Relaxed structures from a DFT study of Al(CH3)3 adsorbed on Rh(211)

They can include metastable forms and reference structures, such as a clean host or a free molecule. Learned potentials proposed many of the starting structures, and made any amorphous part.

A slab (AlC3H9Rh72), relaxed in rev-vdW-DF2 with the first 36 atoms held:
85
Lattice="10.4379 0 0 -2.0876 10.227 0 0 0 25" pbc="T T F"
Rh 9.394 0.852 6
Rh 7.307 2.557 6
Rh 5.219 4.261 6
Rh 3.131 5.966 6
Rh 1.044 7.67 6
Rh -1.044 9.375 6
Rh 3.479 0 6.778
Rh 1.392 1.704 6.778
Rh -0.696 3.409 6.778
Rh 7.654 5.114 6.778
Rh 5.567 6.818 6.778
Rh 3.479 8.523 6.778
Rh 5.915 0.852 7.556
Rh 3.827 2.557 7.556
Rh 1.74 4.261 7.556
Rh -0.348 5.966 7.556
Rh 8.002 7.67 7.556
Rh 5.915 9.375 7.556
Rh 0 0 8.334
Rh 8.35 1.704 8.334
Rh 6.263 3.409 8.334
Rh 4.175 5.114 8.334
Rh 2.088 6.818 8.334
Rh 0 8.523 8.334
Rh 2.436 0.852 9.112
Rh 0.348 2.557 9.112
Rh 8.698 4.261 9.112
Rh 6.611 5.966 9.112
Rh 4.523 7.67 9.112
Rh 2.436 9.375 9.112
Rh 6.959 0 9.89
Rh 4.871 1.704 9.89
Rh 2.783 3.409 9.89
Rh 0.696 5.114 9.89
Rh -1.392 6.818 9.89
Rh 6.959 8.523 9.89
Rh 9.383 0.838 10.65
Rh 5.214 4.243 10.635
Rh 1.027 7.662 10.635
Rh 7.297 2.538 10.657
Rh 3.12 5.951 10.655
Rh -1.06 9.361 10.657
Rh 1.372 1.686 11.405
Rh 9.728 3.386 11.405
Rh 7.64 5.093 11.399
Rh 5.546 6.792 11.407
Rh 3.459 8.497 11.407
Rh 1.374 10.209 11.399
Rh 5.899 0.862 12.204
Rh 3.817 2.572 12.195
Rh 1.743 4.265 12.187
Rh -0.331 5.959 12.195
Rh 8.015 7.656 12.204
Rh 5.92 9.381 12.18
Rh 10.436 0.003 13.043
Rh 8.354 1.703 13.043
Rh 6.266 3.414 13.019
Rh 4.194 5.102 13.04
Rh 2.073 6.835 13.04
Rh 0.005 8.527 13.019
Rh 2.406 0.811 13.69
Rh 0.353 2.563 13.711
Rh 8.664 4.224 13.69
Rh 6.608 5.958 13.702
Rh 4.526 7.673 13.727
Rh 2.429 9.37 13.702
Rh 4.836 1.67 14.448
Rh 9.019 6.776 14.448
Rh 6.926 8.484 14.417
Rh 4.84 10.187 14.417
Rh 2.781 3.366 14.489
Rh 0.654 5.102 14.489
Al 3.061 5.88 15.178
C 3.865 2.726 16.201
C -0.193 6.03 16.203
H 4.539 1.793 16.328
H -1.242 6.506 16.329
H 4.426 3.553 16.655
H 0.505 6.743 16.66
H 2.992 2.444 16.816
H -0.299 5.117 16.813
C 3.479 6.391 17.039
H 4.565 6.34 17.212
H 3.157 7.427 17.229
H 2.975 5.727 17.759

A slab (AlC3H9Rh72), relaxed in rev-vdW-DF2 with the first 36 atoms held:
85
Lattice="10.4379 0 0 -2.0876 10.227 0 0 0 25" pbc="T T F"
Rh 9.394 0.852 6
Rh 7.307 2.557 6
Rh 5.219 4.261 6
Rh 3.131 5.966 6
Rh 1.044 7.67 6
Rh -1.044 9.375 6
Rh 3.479 0 6.778
Rh 1.392 1.704 6.778
Rh -0.696 3.409 6.778
Rh 7.654 5.114 6.778
Rh 5.567 6.818 6.778
Rh 3.479 8.523 6.778
Rh 5.915 0.852 7.556
Rh 3.827 2.557 7.556
Rh 1.74 4.261 7.556
Rh -0.348 5.966 7.556
Rh 8.002 7.67 7.556
Rh 5.915 9.375 7.556
Rh 0 0 8.334
Rh 8.35 1.704 8.334
Rh 6.263 3.409 8.334
Rh 4.175 5.114 8.334
Rh 2.088 6.818 8.334
Rh 0 8.523 8.334
Rh 2.436 0.852 9.112
Rh 0.348 2.557 9.112
Rh 8.698 4.261 9.112
Rh 6.611 5.966 9.112
Rh 4.523 7.67 9.112
Rh 2.436 9.375 9.112
Rh 6.959 0 9.89
Rh 4.871 1.704 9.89
Rh 2.783 3.409 9.89
Rh 0.696 5.114 9.89
Rh -1.392 6.818 9.89
Rh 6.959 8.523 9.89
Rh 9.383 0.839 10.655
Rh 7.297 2.538 10.656
Rh 5.207 4.248 10.654
Rh 3.119 5.951 10.662
Rh 1.033 7.656 10.654
Rh -1.06 9.362 10.656
Rh 1.379 1.686 11.397
Rh 9.726 3.393 11.397
Rh 7.644 5.087 11.405
Rh 5.555 6.8 11.398
Rh 3.464 8.508 11.398
Rh 1.368 10.211 11.405
Rh 5.895 0.864 12.202
Rh 3.812 2.564 12.191
Rh 1.743 4.265 12.23
Rh -0.338 5.952 12.191
Rh 8.018 7.654 12.202
Rh 5.917 9.378 12.185
Rh 8.345 1.704 13.044
Rh 6.267 3.42 13.022
Rh 4.174 5.125 13.027
Rh 2.099 6.819 13.027
Rh 0.01 8.529 13.022
Rh -2.087 10.222 13.044
Rh 2.417 0.824 13.701
Rh 0.314 2.515 13.691
Rh 8.674 4.237 13.701
Rh 6.601 5.961 13.695
Rh 4.522 7.669 13.701
Rh 2.433 9.364 13.695
Rh 4.871 1.683 14.448
Rh 9.025 6.814 14.447
Rh 6.921 8.48 14.418
Rh 4.837 10.181 14.418
Rh 2.823 3.345 14.519
Rh 0.625 5.138 14.52
Al 0.817 3.127 15.973
H 4.97 2.245 16.232
C 3.984 2.868 16.223
C -0.083 6.175 16.224
H -0.886 7.021 16.233
H 4.342 3.858 16.548
H 0.816 6.719 16.556
H 3.399 2.378 17.015
H -0.453 5.502 17.01
C 0.418 2.634 17.825
H 0.781 1.617 18.037
H 9.769 2.646 17.997
H 0.889 3.324 18.543

A slab (AlC3H9Rh72), relaxed in rev-vdW-DF2 with the first 36 atoms held:
85
Lattice="10.4379 0 0 -2.0876 10.227 0 0 0 25" pbc="T T F"
Rh 9.394 0.852 6
Rh 7.307 2.557 6
Rh 5.219 4.261 6
Rh 3.131 5.966 6
Rh 1.044 7.67 6
Rh -1.044 9.375 6
Rh 3.479 0 6.778
Rh 1.392 1.704 6.778
Rh -0.696 3.409 6.778
Rh 7.654 5.114 6.778
Rh 5.567 6.818 6.778
Rh 3.479 8.523 6.778
Rh 5.915 0.852 7.556
Rh 3.827 2.557 7.556
Rh 1.74 4.261 7.556
Rh -0.348 5.966 7.556
Rh 8.002 7.67 7.556
Rh 5.915 9.375 7.556
Rh 0 0 8.334
Rh 8.35 1.704 8.334
Rh 6.263 3.409 8.334
Rh 4.175 5.114 8.334
Rh 2.088 6.818 8.334
Rh 0 8.523 8.334
Rh 2.436 0.852 9.112
Rh 0.348 2.557 9.112
Rh 8.698 4.261 9.112
Rh 6.611 5.966 9.112
Rh 4.523 7.67 9.112
Rh 2.436 9.375 9.112
Rh 6.959 0 9.89
Rh 4.871 1.704 9.89
Rh 2.783 3.409 9.89
Rh 0.696 5.114 9.89
Rh -1.392 6.818 9.89
Rh 6.959 8.523 9.89
Rh 9.383 0.838 10.654
Rh 7.291 2.544 10.656
Rh 5.208 4.248 10.656
Rh 3.122 5.947 10.656
Rh 1.032 7.657 10.654
Rh -1.056 9.36 10.662
Rh 1.376 1.69 11.398
Rh 9.718 3.393 11.405
Rh 7.642 5.095 11.397
Rh 5.551 6.802 11.397
Rh 3.468 8.496 11.405
Rh 1.38 10.209 11.398
Rh 5.93 0.835 12.202
Rh 3.83 2.559 12.185
Rh 1.72 4.273 12.202
Rh -0.363 5.973 12.191
Rh 8.005 7.674 12.231
Rh 5.925 9.361 12.191
Rh 0.011 0.001 13.027
Rh 8.36 1.711 13.022
Rh 6.263 3.404 13.044
Rh 4.17 5.113 13.044
Rh 2.092 6.829 13.021
Rh -0.001 8.534 13.027
Rh 2.434 0.851 13.701
Rh 0.345 2.546 13.695
Rh 8.68 4.233 13.701
Rh 6.576 5.924 13.691
Rh 4.499 7.646 13.701
Rh 2.426 9.37 13.695
Rh 4.833 1.662 14.418
Rh 2.75 3.363 14.418
Rh 0.696 5.092 14.447
Rh 4.85 10.223 14.447
Rh -1.354 6.753 14.52
Rh 6.888 8.548 14.52
Al 7.077 6.538 15.973
H 7.469 0.206 16.232
H 0.796 5.656 16.232
C -0.192 6.275 16.223
C 6.183 9.586 16.224
H 0.164 7.266 16.548
H 7.083 10.13 16.554
H -0.776 5.784 17.015
H 5.814 8.914 17.012
C 6.67 6.052 17.825
H 6.969 5.011 18.023
H 5.587 6.13 18.009
H 7.189 6.705 18.543

A slab (AlC3H9Rh72), relaxed in rev-vdW-DF2 with the first 36 atoms held:
85
Lattice="10.4379 0 0 -2.0876 10.227 0 0 0 25" pbc="T T F"
Rh 9.394 0.852 6
Rh 7.307 2.557 6
Rh 5.219 4.261 6
Rh 3.131 5.966 6
Rh 1.044 7.67 6
Rh -1.044 9.375 6
Rh 3.479 0 6.778
Rh 1.392 1.704 6.778
Rh -0.696 3.409 6.778
Rh 7.654 5.114 6.778
Rh 5.567 6.818 6.778
Rh 3.479 8.523 6.778
Rh 5.915 0.852 7.556
Rh 3.827 2.557 7.556
Rh 1.74 4.261 7.556
Rh -0.348 5.966 7.556
Rh 8.002 7.67 7.556
Rh 5.915 9.375 7.556
Rh 0 0 8.334
Rh 8.35 1.704 8.334
Rh 6.263 3.409 8.334
Rh 4.175 5.114 8.334
Rh 2.088 6.818 8.334
Rh 0 8.523 8.334
Rh 2.436 0.852 9.112
Rh 0.348 2.557 9.112
Rh 8.698 4.261 9.112
Rh 6.611 5.966 9.112
Rh 4.523 7.67 9.112
Rh 2.436 9.375 9.112
Rh 6.959 0 9.89
Rh 4.871 1.704 9.89
Rh 2.783 3.409 9.89
Rh 0.696 5.114 9.89
Rh -1.392 6.818 9.89
Rh 6.959 8.523 9.89
Rh 1.048 7.656 10.633
Rh -1.058 9.376 10.633
Rh 9.385 0.843 10.652
Rh 7.298 2.55 10.653
Rh 5.214 4.252 10.653
Rh 3.124 5.955 10.652
Rh 1.386 1.672 11.427
Rh 9.725 3.387 11.399
Rh 7.635 5.089 11.396
Rh 5.549 6.797 11.399
Rh 3.448 8.511 11.427
Rh 1.371 10.202 11.445
Rh 5.89 0.84 12.184
Rh 3.82 2.531 12.184
Rh 1.741 4.261 12.168
Rh -0.364 5.966 12.189
Rh 8.005 7.655 12.188
Rh 5.914 9.376 12.168
Rh -0.022 8.496 12.917
Rh 10.417 0.004 13.017
Rh 8.342 1.712 13.036
Rh 4.184 5.107 13.036
Rh 2.095 6.799 13.017
Rh 6.259 3.405 13.054
Rh 0.329 2.559 13.683
Rh 8.687 4.266 13.702
Rh 6.617 5.956 13.702
Rh 4.529 7.653 13.683
Rh 2.383 0.843 13.91
Rh 2.436 9.322 13.91
Rh 4.871 1.705 14.426
Rh 2.761 3.414 14.409
Rh 0.674 5.065 14.405
Rh 6.915 8.491 14.405
Rh 4.88 10.206 14.409
Rh -1.354 6.865 14.489
Al 0.329 8.928 15.262
C 1.797 0.74 16.025
C 2.446 8.724 16.026
H 0.726 0.535 16.168
H 1.965 1.812 16.23
H 2.45 7.633 16.169
H 3.466 9.093 16.227
H -1.35 6.894 16.465
C -0.634 7.762 16.624
H 2.367 0.257 16.849
H 1.864 9.191 16.851
H 0.155 7.309 17.244
H -1.234 8.454 17.236

A slab (AlC3H9Rh72), relaxed in rev-vdW-DF2 with the first 36 atoms held:
85
Lattice="10.4379 0 0 -2.0876 10.227 0 0 0 25" pbc="T T F"
Rh 9.394 0.852 6
Rh 7.307 2.557 6
Rh 5.219 4.261 6
Rh 3.131 5.966 6
Rh 1.044 7.67 6
Rh -1.044 9.375 6
Rh 3.479 0 6.778
Rh 1.392 1.704 6.778
Rh -0.696 3.409 6.778
Rh 7.654 5.114 6.778
Rh 5.567 6.818 6.778
Rh 3.479 8.523 6.778
Rh 5.915 0.852 7.556
Rh 3.827 2.557 7.556
Rh 1.74 4.261 7.556
Rh -0.348 5.966 7.556
Rh 8.002 7.67 7.556
Rh 5.915 9.375 7.556
Rh 0 0 8.334
Rh 8.35 1.704 8.334
Rh 6.263 3.409 8.334
Rh 4.175 5.114 8.334
Rh 2.088 6.818 8.334
Rh 0 8.523 8.334
Rh 2.436 0.852 9.112
Rh 0.348 2.557 9.112
Rh 8.698 4.261 9.112
Rh 6.611 5.966 9.112
Rh 4.523 7.67 9.112
Rh 2.436 9.375 9.112
Rh 6.959 0 9.89
Rh 4.871 1.704 9.89
Rh 2.783 3.409 9.89
Rh 0.696 5.114 9.89
Rh -1.392 6.818 9.89
Rh 6.959 8.523 9.89
Rh 9.398 0.838 10.633
Rh 7.292 2.558 10.633
Rh 5.21 4.252 10.652
Rh 3.123 5.959 10.653
Rh 1.039 7.661 10.653
Rh -1.051 9.364 10.652
Rh 1.361 1.693 11.427
Rh 9.722 3.384 11.445
Rh 7.649 5.081 11.427
Rh 5.55 6.796 11.399
Rh 3.459 8.498 11.396
Rh 1.374 10.206 11.399
Rh 5.918 0.837 12.188
Rh 3.826 2.558 12.168
Rh 1.715 4.249 12.184
Rh -0.355 5.94 12.184
Rh 8.004 7.67 12.168
Rh 5.899 9.375 12.188
Rh 8.329 1.678 12.917
Rh 6.242 3.413 13.018
Rh 4.167 5.121 13.036
Rh 0.009 8.516 13.036
Rh -2.08 10.208 13.017
Rh 2.084 6.814 13.053
Rh 2.441 0.835 13.683
Rh 6.592 5.968 13.683
Rh 4.512 7.675 13.702
Rh 2.442 9.365 13.702
Rh 0.349 2.503 13.909
Rh 8.646 4.253 13.91
Rh 4.827 1.673 14.405
Rh 2.792 3.388 14.409
Rh 0.697 5.114 14.426
Rh 9.024 6.823 14.409
Rh 6.937 8.474 14.405
Rh 6.997 0.046 14.489
Al 8.679 2.111 15.262
C 0.356 1.903 16.026
C 8.068 4.156 16.027
H 0.37 0.812 16.165
H 1.372 2.283 16.231
H 6.99 3.985 16.164
H 8.276 5.218 16.247
H 7.005 0.071 16.463
C 7.711 0.947 16.623
H 8.615 3.643 16.849
H -0.231 2.362 16.852
H 8.501 0.502 17.249
H 7.103 1.636 17.229
